Relaxed structures from a DFT study of these cases:
- a 2-atom Co cluster on Si0.5Ge0.5(100)-(2×1), with one H on each dimer atom
- a single Co adatom on Si0.5Ge0.5(100)-(2×1), with one H on each dimer atom
- a 3-atom Co cluster on Si0.5Ge0.5(100)-(2×1), with one H on each dimer atom

They can include metastable forms and reference structures, such as a clean host or a free molecule. Learned potentials proposed many of the starting structures, and made any amorphous part.

A clean slab (Ge28H24Si28), relaxed in r2SCAN+rVV10 with the first 32 atoms held:
80
Lattice="11.0667 0 0 0 11.0667 0 0 0 29.1" pbc="T T F"
H 3.598 0.842 2.015
H 9.121 0.841 2.006
H 4.704 1.916 2.021
H 10.257 1.954 2.036
H 0.807 3.582 2.037
H 6.372 3.599 2.016
H 1.93 4.685 2.029
H 7.483 4.721 2.046
H 9.133 6.326 2.044
H 3.584 6.371 2
H 4.724 7.489 2.036
H 10.237 7.505 2.044
H 0.831 9.102 2.049
H 6.342 9.119 2.042
H 1.928 10.234 2.016
H 7.467 10.225 2.018
Ge 2.767 0 2.959
Ge 8.3 0 2.959
Si 0 2.767 2.959
Ge 5.533 2.767 2.959
Ge 2.767 5.533 2.959
Si 8.3 5.533 2.959
Si 0 8.3 2.959
Si 5.533 8.3 2.959
Si 1.383 1.383 4.343
Ge 6.917 1.383 4.343
Si 4.15 4.15 4.343
Ge 9.683 4.15 4.343
Si 1.383 6.917 4.343
Si 6.917 6.917 4.343
Ge 4.15 9.683 4.343
Ge 9.683 9.683 4.343
Si 2.725 2.807 5.675
Si 0.05 5.512 5.703
Ge 5.533 5.534 5.721
Ge 2.754 8.278 5.741
Si 8.258 8.303 5.688
Si 5.55 11.047 5.714
Ge 11.064 0.046 5.76
Ge 8.333 2.741 5.786
Ge 4.118 1.383 6.984
Ge 9.665 6.9 6.985
Si 1.367 4.127 7.135
Si 6.934 4.163 7.059
Si 1.395 9.702 7.055
Si 9.715 1.398 7.229
Ge 4.163 6.92 7.221
Ge 6.906 9.666 7.17
Ge 5.536 2.775 8.363
Si 8.28 5.543 8.357
Ge 11.052 8.325 8.36
Si 2.768 11.056 8.355
Si 0.036 2.764 8.581
Ge 2.729 5.492 8.614
Si 5.538 8.306 8.642
Ge 8.341 11.059 8.636
Si 1.459 1.287 9.822
Si 6.99 6.838 9.845
Si 4.081 9.776 9.837
Ge 6.828 1.438 9.932
Ge 4.227 4.076 9.944
Ge 9.632 4.238 9.851
Ge 1.286 6.987 9.924
Si 9.782 9.607 9.911
Si 4.994 0.458 11.11
Ge 3.258 2.179 11.143
Si 6.065 5.076 11.112
Si 10.525 6.051 11.132
Ge 8.8 7.783 11.12
Ge 2.265 8.876 11.122
Si 0.51 10.591 11.071
Ge 7.776 3.324 11.159
H 5.345 0.044 12.5
H 5.719 5.487 12.505
H 10.865 5.654 12.53
H 8.376 8.153 12.549
H 0.165 11.002 12.464
H 2.832 2.522 12.579
H 8.184 2.982 12.601
H 2.663 8.534 12.567

A slab (CoGe28H24Si28, net moment 1 μB), relaxed in r2SCAN+rVV10 with the first 32 atoms held:
81
Lattice="11.0667 0 0 0 11.0667 0 0 0 29.1" pbc="T T F"
H 3.598 0.842 2.015
H 9.121 0.841 2.006
H 4.704 1.916 2.021
H 10.257 1.954 2.036
H 0.807 3.582 2.037
H 6.372 3.599 2.017
H 1.93 4.685 2.029
H 7.483 4.721 2.046
H 9.133 6.326 2.044
H 3.584 6.371 2
H 4.724 7.488 2.036
H 10.237 7.505 2.044
H 0.831 9.102 2.049
H 6.342 9.119 2.042
H 1.928 10.234 2.017
H 7.467 10.225 2.018
Ge 2.767 0 2.959
Ge 8.3 0 2.959
Si 0 2.767 2.959
Ge 5.533 2.767 2.959
Ge 2.767 5.533 2.959
Si 8.3 5.533 2.959
Si 0 8.3 2.959
Si 5.533 8.3 2.959
Si 1.383 1.383 4.343
Ge 6.917 1.383 4.343
Si 4.15 4.15 4.343
Ge 9.683 4.15 4.343
Si 1.383 6.917 4.343
Si 6.917 6.917 4.343
Ge 4.15 9.683 4.343
Ge 9.683 9.683 4.343
Si 2.73 2.797 5.683
Si 0.047 5.524 5.699
Ge 5.534 5.528 5.718
Ge 2.749 8.284 5.748
Si 8.265 8.301 5.684
Si 5.543 11.049 5.725
Ge 0.001 0.045 5.77
Ge 8.328 2.741 5.784
Ge 4.103 1.367 7.02
Ge 9.668 6.904 6.994
Si 1.371 4.144 7.114
Si 6.935 4.162 7.06
Si 1.404 9.713 7.08
Si 9.697 1.394 7.229
Ge 4.161 6.912 7.211
Ge 6.928 9.673 7.158
Ge 5.538 2.765 8.363
Si 8.281 5.542 8.36
Ge 11.055 8.338 8.368
Si 2.762 11.043 8.415
Si 11.061 2.818 8.534
Ge 2.725 5.492 8.616
Si 5.591 8.267 8.596
Ge 8.339 11.057 8.667
Si 1.336 1.398 9.827
Si 4.195 9.662 9.843
Ge 4.242 4.082 9.931
Ge 9.62 4.24 9.86
Si 7.002 6.834 9.851
Ge 1.263 6.977 9.919
Si 9.809 9.615 9.937
Ge 6.798 1.431 9.952
Co 2.718 11.03 10.82
Si 6.067 5.081 11.121
Si 10.514 6.045 11.146
Ge 8.801 7.791 11.13
Si 0.449 10.686 11.142
Si 5.009 0.41 11.175
Ge 3.193 2.291 11.206
Ge 7.77 3.314 11.166
Ge 2.386 8.712 11.187
H 5.455 0.012 12.544
H 11.046 0.036 12.498
H 5.707 5.498 12.508
H 10.874 5.641 12.537
H 2.775 2.713 12.624
H 8.189 2.987 12.609
H 8.365 8.151 12.559
H 2.795 8.272 12.603

A slab (CoGe28H24Si28, net moment 1 μB), relaxed in r2SCAN+rVV10 with the first 32 atoms held:
81
Lattice="11.0667 0 0 0 11.0667 0 0 0 29.1" pbc="T T F"
H 3.598 0.842 2.015
H 9.121 0.841 2.006
H 4.704 1.916 2.021
H 10.257 1.954 2.036
H 0.807 3.582 2.037
H 6.372 3.599 2.017
H 1.93 4.685 2.029
H 7.483 4.721 2.046
H 9.133 6.326 2.044
H 3.584 6.371 2
H 4.724 7.488 2.036
H 10.237 7.505 2.044
H 0.831 9.102 2.049
H 6.342 9.119 2.042
H 1.928 10.234 2.017
H 7.467 10.225 2.018
Ge 2.767 0 2.959
Ge 8.3 0 2.959
Si 0 2.767 2.959
Ge 5.533 2.767 2.959
Ge 2.767 5.533 2.959
Si 8.3 5.533 2.959
Si 0 8.3 2.959
Si 5.533 8.3 2.959
Si 1.383 1.383 4.343
Ge 6.917 1.383 4.343
Si 4.15 4.15 4.343
Ge 9.683 4.15 4.343
Si 1.383 6.917 4.343
Si 6.917 6.917 4.343
Ge 4.15 9.683 4.343
Ge 9.683 9.683 4.343
Si 2.73 2.798 5.671
Si 0.057 5.505 5.7
Ge 5.528 5.539 5.727
Ge 2.747 8.285 5.75
Si 8.274 8.29 5.679
Si 5.553 11.047 5.706
Ge 11.061 0.049 5.756
Ge 8.317 2.753 5.802
Ge 4.129 1.384 6.981
Ge 9.673 6.892 6.985
Si 1.373 4.113 7.127
Si 6.922 4.176 7.082
Ge 6.896 9.635 7.138
Si 1.39 9.715 7.071
Si 9.708 1.404 7.219
Ge 4.154 6.923 7.233
Si 2.79 -0.001 8.361
Ge 5.514 2.786 8.379
Si 8.277 5.561 8.368
Ge 11.041 8.325 8.371
Si 0.048 2.807 8.592
Ge 2.718 5.482 8.618
Si 5.541 8.306 8.648
Ge 8.254 11.034 8.634
Co 10.477 0.679 9.359
Si 1.539 1.335 9.841
Si 4.098 9.785 9.839
Ge 6.801 1.448 9.946
Ge 9.637 4.269 9.86
Si 6.991 6.85 9.859
Ge 1.28 6.983 9.926
Si 9.757 9.584 9.938
Ge 4.215 4.084 9.973
Si 4.989 0.459 11.144
Si 6.069 5.081 11.114
Ge 2.272 8.876 11.092
Si 0.533 10.578 11.106
Ge 3.274 2.199 11.22
Ge 7.785 3.329 11.156
Si 10.521 6.073 11.16
Ge 8.779 7.79 11.169
H 5.356 0.026 12.524
H 5.736 5.488 12.511
H 0.214 10.982 12.506
H 2.831 2.543 12.649
H 8.188 2.982 12.599
H 10.873 5.666 12.552
H 8.346 8.167 12.594
H 2.635 8.572 12.555

A clean slab (Ge28H24Si28), relaxed in PBEsol with the first 32 atoms held:
80
Lattice="11.0667 0 0 0 11.0667 0 0 0 29.1" pbc="T T F"
H 3.598 0.842 2.015
H 9.121 0.841 2.006
H 4.704 1.916 2.021
H 10.257 1.954 2.036
H 0.807 3.582 2.037
H 6.372 3.599 2.016
H 1.93 4.685 2.029
H 7.483 4.721 2.046
H 9.133 6.326 2.044
H 3.584 6.371 2
H 4.724 7.489 2.036
H 10.237 7.505 2.044
H 0.831 9.102 2.049
H 6.342 9.119 2.042
H 1.928 10.234 2.016
H 7.467 10.225 2.018
Ge 2.767 0 2.959
Ge 8.3 0 2.959
Si 0 2.767 2.959
Ge 5.533 2.767 2.959
Ge 2.767 5.533 2.959
Si 8.3 5.533 2.959
Si 0 8.3 2.959
Si 5.533 8.3 2.959
Si 1.383 1.383 4.343
Ge 6.917 1.383 4.343
Si 4.15 4.15 4.343
Ge 9.683 4.15 4.343
Si 1.383 6.917 4.343
Si 6.917 6.917 4.343
Ge 4.15 9.683 4.343
Ge 9.683 9.683 4.343
Si 2.722 2.809 5.671
Si 0.053 5.511 5.7
Ge 5.534 5.533 5.722
Ge 2.753 8.277 5.744
Si 8.256 8.303 5.686
Si 5.551 11.046 5.714
Ge 11.065 0.047 5.762
Ge 8.334 2.74 5.791
Ge 4.115 1.385 6.98
Ge 9.664 6.898 6.982
Si 1.366 4.127 7.131
Si 6.934 4.164 7.063
Si 1.396 9.703 7.059
Si 9.717 1.398 7.234
Ge 4.164 6.918 7.225
Ge 6.907 9.666 7.17
Ge 5.534 2.774 8.366
Si 8.28 5.545 8.359
Ge 11.05 8.324 8.363
Si 2.77 11.057 8.356
Si 0.04 2.765 8.578
Ge 2.726 5.488 8.616
Si 5.539 8.306 8.642
Ge 8.342 11.057 8.639
Si 1.459 1.287 9.816
Ge 9.634 4.237 9.848
Si 6.99 6.84 9.841
Si 4.083 9.775 9.833
Ge 6.828 1.437 9.935
Ge 1.285 6.987 9.929
Si 9.782 9.606 9.915
Ge 4.225 4.074 9.951
Si 4.988 0.456 11.105
Ge 3.257 2.171 11.144
Si 6.071 5.076 11.105
Si 10.518 6.054 11.129
Ge 8.798 7.78 11.119
Ge 2.266 8.883 11.118
Si 0.515 10.591 11.061
Ge 7.776 3.328 11.156
H 5.335 0.038 12.509
H 5.733 5.49 12.512
H 10.854 5.654 12.54
H 0.176 11.005 12.468
H 2.827 2.504 12.593
H 8.183 2.995 12.613
H 8.373 8.146 12.561
H 2.664 8.551 12.577

A slab (CoGe28H24Si28, net moment 1 μB), relaxed in PBEsol with the first 32 atoms held:
81
Lattice="11.0667 0 0 0 11.0667 0 0 0 29.1" pbc="T T F"
H 3.598 0.842 2.015
H 9.121 0.841 2.006
H 4.704 1.916 2.021
H 10.257 1.954 2.036
H 0.807 3.582 2.037
H 6.372 3.599 2.017
H 1.93 4.685 2.029
H 7.483 4.721 2.046
H 9.133 6.326 2.044
H 3.584 6.371 2
H 4.724 7.488 2.036
H 10.237 7.505 2.044
H 0.831 9.102 2.049
H 6.342 9.119 2.042
H 1.928 10.234 2.017
H 7.467 10.225 2.018
Ge 2.767 0 2.959
Ge 8.3 0 2.959
Si 0 2.767 2.959
Ge 5.533 2.767 2.959
Ge 2.767 5.533 2.959
Si 8.3 5.533 2.959
Si 0 8.3 2.959
Si 5.533 8.3 2.959
Si 1.383 1.383 4.343
Ge 6.917 1.383 4.343
Si 4.15 4.15 4.343
Ge 9.683 4.15 4.343
Si 1.383 6.917 4.343
Si 6.917 6.917 4.343
Ge 4.15 9.683 4.343
Ge 9.683 9.683 4.343
Si 2.721 2.805 5.67
Si 0.055 5.506 5.695
Ge 5.534 5.534 5.732
Si 8.268 8.295 5.68
Si 5.55 11.052 5.702
Ge 0.001 0.045 5.752
Ge 8.338 2.735 5.825
Ge 2.743 8.286 5.754
Ge 4.128 1.392 6.974
Ge 9.665 6.887 6.98
Si 1.349 4.108 7.125
Si 6.929 4.17 7.091
Si 1.387 9.72 7.078
Ge 6.895 9.652 7.139
Si 9.745 1.375 7.246
Ge 4.154 6.921 7.235
Si 2.791 0.007 8.351
Ge 5.505 2.792 8.387
Si 8.269 5.571 8.377
Ge 11.03 8.329 8.36
Si 0.033 2.822 8.634
Ge 2.699 5.482 8.625
Si 5.536 8.319 8.656
Ge 8.239 11.055 8.666
Co 10.455 0.693 9.368
Si 1.521 1.352 9.791
Si 4.085 9.797 9.837
Ge 9.625 4.29 9.882
Si 6.984 6.866 9.861
Ge 1.264 7 9.93
Si 9.735 9.599 9.901
Ge 6.78 1.462 9.974
Ge 4.195 4.084 9.982
Si 6.059 5.092 11.113
Ge 2.235 8.92 11.083
Si 0.495 10.622 11.068
Si 4.959 0.467 11.155
Ge 3.239 2.185 11.224
Ge 7.771 3.348 11.173
Si 10.504 6.101 11.174
Ge 8.775 7.814 11.176
H 5.32 0.024 12.547
H 5.719 5.51 12.519
H 0.202 10.997 12.496
H 8.165 3.011 12.633
H 10.86 5.696 12.579
H 8.335 8.198 12.608
H 2.592 8.63 12.562
H 2.796 2.537 12.663

A clean slab (Ge28H24Si28), relaxed in rev-vdW-DF2 with the first 32 atoms held:
80
Lattice="11.0667 0 0 0 11.0667 0 0 0 29.1" pbc="T T F"
H 3.598 0.842 2.015
H 9.121 0.841 2.006
H 4.704 1.916 2.021
H 10.257 1.954 2.036
H 0.807 3.582 2.037
H 6.372 3.599 2.016
H 1.93 4.685 2.029
H 7.483 4.721 2.046
H 9.133 6.326 2.044
H 3.584 6.371 2
H 4.724 7.489 2.036
H 10.237 7.505 2.044
H 0.831 9.102 2.049
H 6.342 9.119 2.042
H 1.928 10.234 2.016
H 7.467 10.225 2.018
Ge 2.767 0 2.959
Ge 8.3 0 2.959
Si 0 2.767 2.959
Ge 5.533 2.767 2.959
Ge 2.767 5.533 2.959
Si 8.3 5.533 2.959
Si 0 8.3 2.959
Si 5.533 8.3 2.959
Si 1.383 1.383 4.343
Ge 6.917 1.383 4.343
Si 4.15 4.15 4.343
Ge 9.683 4.15 4.343
Si 1.383 6.917 4.343
Si 6.917 6.917 4.343
Ge 4.15 9.683 4.343
Ge 9.683 9.683 4.343
Si 2.723 2.808 5.686
Si 0.055 5.513 5.719
Ge 5.539 5.529 5.742
Si 8.256 8.298 5.703
Si 5.548 11.048 5.735
Ge 0.002 0.048 5.787
Ge 8.333 2.742 5.818
Ge 2.748 8.279 5.766
Ge 4.114 1.387 7.023
Ge 9.664 6.896 7.024
Si 6.935 4.165 7.112
Si 1.397 9.704 7.106
Si 1.365 4.123 7.159
Ge 6.905 9.663 7.203
Si 9.721 1.401 7.274
Ge 4.166 6.92 7.264
Ge 5.535 2.776 8.435
Si 8.278 5.545 8.421
Ge 11.051 8.325 8.429
Si 2.77 11.056 8.416
Si 0.045 2.765 8.626
Ge 2.723 5.483 8.666
Si 5.54 8.307 8.701
Ge 8.347 11.056 8.693
Si 1.457 1.288 9.886
Ge 9.64 4.236 9.925
Si 6.988 6.842 9.915
Si 4.086 9.776 9.905
Ge 6.832 1.429 10.023
Ge 4.221 4.082 10.04
Ge 1.289 6.981 10.014
Si 9.782 9.612 9.995
Si 4.994 0.44 11.208
Ge 3.247 2.171 11.249
Si 6.065 5.096 11.21
Si 10.524 6.046 11.236
Ge 8.79 7.789 11.22
Ge 2.274 8.884 11.221
Si 0.504 10.607 11.157
Ge 7.782 3.327 11.267
H 5.348 0.003 12.602
H 5.718 5.529 12.607
H 10.868 5.633 12.639
H 0.154 11.038 12.554
H 2.795 2.507 12.698
H 8.205 2.988 12.726
H 8.345 8.168 12.66
H 2.689 8.549 12.682

A slab (CoGe28H24Si28, net moment 1 μB), relaxed in rev-vdW-DF2 with the first 32 atoms held:
81
Lattice="11.0667 0 0 0 11.0667 0 0 0 29.1" pbc="T T F"
H 3.598 0.842 2.015
H 9.121 0.841 2.006
H 4.704 1.916 2.021
H 10.257 1.954 2.036
H 0.807 3.582 2.037
H 6.372 3.599 2.017
H 1.93 4.685 2.029
H 7.483 4.721 2.046
H 9.133 6.326 2.044
H 3.584 6.371 2
H 4.724 7.488 2.036
H 10.237 7.505 2.044
H 0.831 9.102 2.049
H 6.342 9.119 2.042
H 1.928 10.234 2.017
H 7.467 10.225 2.018
Ge 2.767 0 2.959
Ge 8.3 0 2.959
Si 0 2.767 2.959
Ge 5.533 2.767 2.959
Ge 2.767 5.533 2.959
Si 8.3 5.533 2.959
Si 0 8.3 2.959
Si 5.533 8.3 2.959
Si 1.383 1.383 4.343
Ge 6.917 1.383 4.343
Si 4.15 4.15 4.343
Ge 9.683 4.15 4.343
Si 1.383 6.917 4.343
Si 6.917 6.917 4.343
Ge 4.15 9.683 4.343
Ge 9.683 9.683 4.343
Si 2.722 2.805 5.685
Si 0.054 5.512 5.711
Si 8.267 8.289 5.697
Si 5.545 11.055 5.72
Ge 0.007 0.045 5.778
Ge 5.54 5.528 5.753
Ge 2.742 8.285 5.776
Ge 8.34 2.733 5.857
Ge 4.128 1.396 7.015
Ge 9.664 6.888 7.022
Si 1.351 4.115 7.147
Si 6.932 4.169 7.143
Si 1.393 9.718 7.121
Ge 6.882 9.644 7.168
Si 9.751 1.372 7.295
Ge 4.157 6.919 7.276
Si 2.79 0.01 8.408
Si 8.267 5.572 8.441
Ge 11.027 8.335 8.425
Ge 5.503 2.795 8.46
Si 0.05 2.835 8.677
Ge 2.695 5.481 8.68
Si 5.531 8.319 8.717
Ge 8.228 11.041 8.719
Co 10.436 0.715 9.45
Si 1.521 1.363 9.858
Si 6.979 6.867 9.938
Si 4.083 9.803 9.911
Ge 9.634 4.29 9.961
Ge 1.262 7 10.02
Si 9.725 9.6 9.985
Ge 6.782 1.453 10.066
Ge 4.186 4.09 10.08
Si 6.052 5.111 11.222
Ge 2.234 8.933 11.187
Si 0.474 10.645 11.164
Si 4.962 0.449 11.261
Ge 3.224 2.18 11.336
Ge 7.778 3.346 11.285
Si 10.508 6.095 11.286
Ge 8.761 7.821 11.284
H 5.71 5.549 12.619
H 0.175 11.042 12.582
H 5.327 11.05 12.643
H 8.19 3.003 12.745
H 10.871 5.677 12.682
H 8.301 8.223 12.712
H 2.604 8.645 12.671
H 2.751 2.533 12.773

A slab (Co2Ge28H24Si28, net moment 4 μB), relaxed in r2SCAN+rVV10 with the first 32 atoms held:
82
Lattice="11.0667 0 0 0 11.0667 0 0 0 29.1" pbc="T T F"
H 3.598 0.842 2.015
H 9.121 0.841 2.006
H 4.704 1.916 2.021
H 10.257 1.954 2.036
H 0.807 3.582 2.037
H 6.372 3.599 2.017
H 1.93 4.685 2.029
H 7.483 4.721 2.046
H 9.133 6.326 2.044
H 3.584 6.371 2
H 4.724 7.488 2.036
H 10.237 7.505 2.044
H 0.831 9.102 2.049
H 6.342 9.119 2.042
H 1.928 10.234 2.017
H 7.467 10.225 2.018
Ge 2.767 0 2.959
Ge 8.3 0 2.959
Si 0 2.767 2.959
Ge 5.533 2.767 2.959
Ge 2.767 5.533 2.959
Si 8.3 5.533 2.959
Si 0 8.3 2.959
Si 5.533 8.3 2.959
Si 1.383 1.383 4.343
Ge 6.917 1.383 4.343
Si 4.15 4.15 4.343
Ge 9.683 4.15 4.343
Si 1.383 6.917 4.343
Si 6.917 6.917 4.343
Ge 4.15 9.683 4.343
Ge 9.683 9.683 4.343
Si 5.543 -0.001 5.707
Si 2.724 2.815 5.68
Si 0.054 5.517 5.704
Ge 5.54 5.509 5.721
Ge 2.74 8.281 5.739
Si 8.278 8.298 5.685
Ge 11.055 0.049 5.768
Ge 8.332 2.733 5.794
Ge 4.119 1.402 6.994
Ge 9.684 6.898 7.001
Si 1.362 4.134 7.141
Si 6.935 4.142 7.081
Si 1.372 9.694 7.063
Ge 6.938 9.704 7.119
Ge 4.142 6.891 7.184
Si 9.706 1.398 7.252
Si 2.727 0.024 8.333
Ge 5.537 2.762 8.422
Si 8.304 5.52 8.353
Ge 11.046 8.327 8.417
Si 5.57 8.294 8.484
Si 0.022 2.785 8.592
Ge 2.719 5.493 8.641
Ge 8.346 11.045 8.678
Si 4.12 9.736 9.642
Si 7.065 6.946 9.714
Si 1.435 1.305 9.823
Ge 9.64 4.266 9.887
Ge 6.83 1.411 10.016
Ge 4.218 4.092 9.995
Ge 1.262 6.956 9.993
Si 9.72 9.544 9.982
Si 6.097 5.171 11.04
Ge 2.276 8.941 11.043
Si 4.92 0.383 11.077
Si 0.472 10.616 11.063
Ge 3.234 2.164 11.167
Ge 7.769 3.363 11.194
Si 10.431 6.115 11.202
Ge 8.689 7.882 11.437
Co 6.367 7.335 11.909
Co 4.591 9.225 11.9
H 5.756 5.8 12.472
H 3.012 8.781 12.531
H 5.135 10.77 12.506
H 0.216 11.007 12.481
H 2.813 2.456 12.616
H 10.844 5.623 12.551
H 8.157 3.08 12.655
H 5.468 8.27 12.924

A slab (Co2Ge28H24Si28, net moment 4 μB), relaxed in r2SCAN+rVV10 with the first 32 atoms held:
82
Lattice="11.0667 0 0 0 11.0667 0 0 0 29.1" pbc="T T F"
H 3.598 0.842 2.015
H 9.121 0.841 2.006
H 4.704 1.916 2.021
H 10.257 1.954 2.036
H 0.807 3.582 2.037
H 6.372 3.599 2.017
H 1.93 4.685 2.029
H 7.483 4.721 2.046
H 9.133 6.326 2.044
H 3.584 6.371 2
H 4.724 7.488 2.036
H 10.237 7.505 2.044
H 0.831 9.102 2.049
H 6.342 9.119 2.042
H 1.928 10.234 2.017
H 7.467 10.225 2.018
Ge 2.767 0 2.959
Ge 8.3 0 2.959
Si 0 2.767 2.959
Ge 5.533 2.767 2.959
Ge 2.767 5.533 2.959
Si 8.3 5.533 2.959
Si 0 8.3 2.959
Si 5.533 8.3 2.959
Si 1.383 1.383 4.343
Ge 6.917 1.383 4.343
Si 4.15 4.15 4.343
Ge 9.683 4.15 4.343
Si 1.383 6.917 4.343
Si 6.917 6.917 4.343
Ge 4.15 9.683 4.343
Ge 9.683 9.683 4.343
Si 2.742 2.805 5.669
Si 0.042 5.543 5.699
Ge 5.53 5.53 5.723
Ge 2.758 8.263 5.742
Si 8.258 8.31 5.698
Si 5.557 11.046 5.721
Ge 0.003 0.025 5.753
Ge 8.311 2.746 5.782
Ge 4.139 1.392 6.995
Ge 9.662 6.918 7.014
Si 1.391 4.165 7.08
Si 6.919 4.163 7.077
Si 1.392 9.672 7.058
Si 9.689 1.369 7.179
Ge 4.165 6.912 7.23
Ge 6.912 9.674 7.19
Si 2.801 11.012 8.32
Si 0.017 2.792 8.403
Ge 5.539 2.776 8.423
Si 8.263 5.555 8.362
Ge 11.056 8.331 8.428
Ge 2.724 5.494 8.642
Si 5.548 8.287 8.646
Ge 8.336 0.016 8.677
Si 1.432 1.34 9.601
Ge 9.581 4.116 9.729
Si 4.096 9.756 9.832
Si 6.985 6.824 9.867
Ge 6.883 1.5 10.011
Ge 4.234 4.112 10.008
Ge 1.28 6.965 10.001
Si 9.781 9.643 9.982
Ge 3.239 2.11 11.043
Si 0.567 10.693 11.033
Si 5.019 0.429 11.096
Si 10.469 5.932 11.087
Ge 8.807 7.752 11.142
Si 6.137 5.037 11.161
Ge 2.277 8.908 11.151
Ge 7.873 3.265 11.447
Co 0.852 1.882 11.827
Co 10.102 3.866 12.186
H 0.305 0.336 12.447
H 5.271 0.032 12.512
H 2.464 2.177 12.498
H 5.734 5.532 12.511
H 10.707 5.42 12.587
H 8.389 8.072 12.587
H 2.675 8.634 12.611
H 0.418 3.198 12.737

A slab (Co2Ge28H24Si28, net moment 4 μB), relaxed in r2SCAN+rVV10 with the first 32 atoms held:
82
Lattice="11.0667 0 0 0 11.0667 0 0 0 29.1" pbc="T T F"
H 3.598 0.842 2.015
H 9.121 0.841 2.006
H 4.704 1.916 2.021
H 10.257 1.954 2.036
H 0.807 3.582 2.037
H 6.372 3.599 2.017
H 1.93 4.685 2.029
H 7.483 4.721 2.046
H 9.133 6.326 2.044
H 3.584 6.371 2
H 4.724 7.488 2.036
H 10.237 7.505 2.044
H 0.831 9.102 2.049
H 6.342 9.119 2.042
H 1.928 10.234 2.017
H 7.467 10.225 2.018
Ge 2.767 0 2.959
Ge 8.3 0 2.959
Si 0 2.767 2.959
Ge 5.533 2.767 2.959
Ge 2.767 5.533 2.959
Si 8.3 5.533 2.959
Si 0 8.3 2.959
Si 5.533 8.3 2.959
Si 1.383 1.383 4.343
Ge 6.917 1.383 4.343
Si 4.15 4.15 4.343
Ge 9.683 4.15 4.343
Si 1.383 6.917 4.343
Si 6.917 6.917 4.343
Ge 4.15 9.683 4.343
Ge 9.683 9.683 4.343
Si 2.74 2.804 5.672
Si 0.045 5.532 5.694
Ge 5.53 5.531 5.721
Ge 2.757 8.273 5.748
Si 8.253 8.31 5.694
Si 5.538 11.05 5.727
Ge 0.007 0.025 5.754
Ge 8.334 2.739 5.786
Ge 4.108 1.382 7.019
Ge 9.652 6.899 6.991
Si 1.394 4.162 7.088
Si 6.926 4.156 7.056
Si 1.389 9.682 7.071
Si 9.726 1.378 7.202
Ge 4.168 6.919 7.229
Ge 6.898 9.671 7.182
Ge 5.555 2.769 8.392
Si 8.251 5.554 8.351
Ge 11.054 8.294 8.392
Si 2.744 11.039 8.386
Si 0.061 2.795 8.463
Ge 8.337 0.008 8.644
Ge 2.742 5.488 8.635
Si 5.533 8.298 8.658
Ge 9.579 4.132 9.715
Si 1.463 1.401 9.783
Si 6.97 6.814 9.864
Si 9.742 9.585 9.91
Si 4.082 9.774 9.855
Ge 6.884 1.477 9.976
Ge 4.27 4.098 9.969
Ge 1.285 6.956 9.987
Si 0.467 10.601 11.027
Si 5.034 0.445 11.107
Ge 3.313 2.178 11.136
Si 10.464 5.948 11.067
Ge 8.789 7.742 11.127
Si 6.143 5.018 11.154
Ge 2.26 8.897 11.161
Ge 7.88 3.226 11.407
Co 0.246 1.687 11.803
Co 9.996 3.947 12.19
H 0.385 3.249 12.362
H 5.348 0.026 12.505
H 0.068 0.137 12.482
H 5.732 5.499 12.508
H 2.834 2.456 12.577
H 10.712 5.442 12.583
H 8.392 8.101 12.568
H 2.625 8.618 12.628

A slab (Co2Ge28H24Si28, net moment 2 μB), relaxed in r2SCAN+rVV10 with the first 32 atoms held:
82
Lattice="11.0667 0 0 0 11.0667 0 0 0 29.1" pbc="T T F"
H 3.598 0.842 2.015
H 9.121 0.841 2.006
H 4.704 1.916 2.021
H 10.257 1.954 2.036
H 0.807 3.582 2.037
H 6.372 3.599 2.017
H 1.93 4.685 2.029
H 7.483 4.721 2.046
H 9.133 6.326 2.044
H 3.584 6.371 2
H 4.724 7.488 2.036
H 10.237 7.505 2.044
H 0.831 9.102 2.049
H 6.342 9.119 2.042
H 1.928 10.234 2.017
H 7.467 10.225 2.018
Ge 2.767 0 2.959
Ge 8.3 0 2.959
Si 0 2.767 2.959
Ge 5.533 2.767 2.959
Ge 2.767 5.533 2.959
Si 8.3 5.533 2.959
Si 0 8.3 2.959
Si 5.533 8.3 2.959
Si 1.383 1.383 4.343
Ge 6.917 1.383 4.343
Si 4.15 4.15 4.343
Ge 9.683 4.15 4.343
Si 1.383 6.917 4.343
Si 6.917 6.917 4.343
Ge 4.15 9.683 4.343
Ge 9.683 9.683 4.343
Si 2.729 2.799 5.676
Si 0.048 5.526 5.694
Ge 5.536 5.522 5.717
Ge 2.751 8.282 5.748
Si 8.267 8.302 5.686
Si 5.55 11.047 5.721
Ge 0.002 0.043 5.765
Ge 8.32 2.741 5.782
Ge 4.109 1.37 7.009
Ge 9.671 6.907 6.996
Si 1.377 4.152 7.105
Si 6.923 4.154 7.072
Si 1.408 9.716 7.082
Si 9.689 1.387 7.214
Ge 4.154 6.893 7.211
Ge 6.936 9.678 7.166
Ge 5.524 2.754 8.381
Si 8.276 5.545 8.35
Ge 11.063 8.341 8.376
Si 2.799 11.03 8.4
Si 11.04 2.832 8.49
Ge 2.735 5.469 8.632
Si 5.591 8.252 8.577
Ge 8.354 11.059 8.678
Ge 9.61 4.245 9.848
Si 7.005 6.826 9.847
Si 1.266 1.527 9.922
Ge 1.28 6.973 9.919
Si 4.247 9.605 9.923
Ge 6.797 1.419 9.958
Ge 4.202 4.019 9.976
Si 9.836 9.629 9.956
Co 2.719 0.035 10.577
Si 6.05 5.07 11.104
Si 10.52 6.045 11.136
Ge 8.809 7.79 11.122
Si 5.015 0.384 11.188
Ge 7.762 3.317 11.159
Ge 2.359 8.749 11.193
Si 0.537 10.588 11.201
Ge 3.264 2.265 11.46
Co 1.273 1.367 12.123
H 5.718 5.493 12.496
H 10.87 5.634 12.527
H 8.192 2.994 12.599
H 8.372 8.14 12.553
H 2.722 8.375 12.636
H 5.455 11.057 12.557
H 0.011 1.8 12.973
H 0.583 2.46 13.05
